Relaxed crystal structures

Cs2KSbCl6 (Fm-3m), relaxed in r2SCAN+rVV10:
{"group": "Fm-3m", "cell": {"a": 11.103}, "sites": [["Cs", "8c", 0.25, 0.25, 0.25], ["K", "4a", 0, 0, 0], ["Sb", "4b", 0.5, 0.5, 0.5], ["Cl", "24e", 0.2627, 0, 0]]}

K2MgGeCl6 (Fm-3m), relaxed in r2SCAN+rVV10:
{"group": "Fm-3m", "cell": {"a": 10.14}, "sites": [["K", "8c", 0.25, 0.25, 0.25], ["Mg", "4a", 0, 0, 0], ["Ge", "4b", 0.5, 0.5, 0.5], ["Cl", "24e", 0.2435, 0, 0]]}

K2CaGeCl6 (Fm-3m), relaxed in r2SCAN+rVV10:
{"group": "Fm-3m", "cell": {"a": 10.526}, "sites": [["K", "8c", 0.25, 0.25, 0.25], ["Ca", "4a", 0, 0, 0], ["Ge", "4b", 0.5, 0.5, 0.5], ["Cl", "24e", 0.2525, 0, 0]]}

Cs2KAsCl6 (Fm-3m), relaxed in r2SCAN+rVV10:
{"group": "Fm-3m", "cell": {"a": 10.811}, "sites": [["Cs", "8c", 0.25, 0.25, 0.25], ["K", "4a", 0, 0, 0], ["As", "4b", 0.5, 0.5, 0.5], ["Cl", "24e", 0.27, 0, 0]]}

K2CaSnCl6 (Fm-3m), relaxed in r2SCAN+rVV10:
{"group": "Fm-3m", "cell": {"a": 10.845}, "sites": [["K", "8c", 0.25, 0.25, 0.25], ["Ca", "4a", 0, 0, 0], ["Sn", "4b", 0.5, 0.5, 0.5], ["Cl", "24e", 0.2455, 0, 0]]}

K2YInCl6 (Fm-3m), relaxed in r2SCAN+rVV10:
{"group": "Fm-3m", "cell": {"a": 11.135}, "sites": [["K", "8c", 0.25, 0.25, 0.25], ["Y", "4a", 0, 0, 0], ["In", "4b", 0.5, 0.5, 0.5], ["Cl", "24e", 0.2345, 0, 0]]}

Rb2KSbCl6 (Fm-3m), relaxed in r2SCAN+rVV10:
{"group": "Fm-3m", "cell": {"a": 11.049}, "sites": [["Rb", "8c", 0.25, 0.25, 0.25], ["K", "4a", 0, 0, 0], ["Sb", "4b", 0.5, 0.5, 0.5], ["Cl", "24e", 0.2621, 0, 0]]}
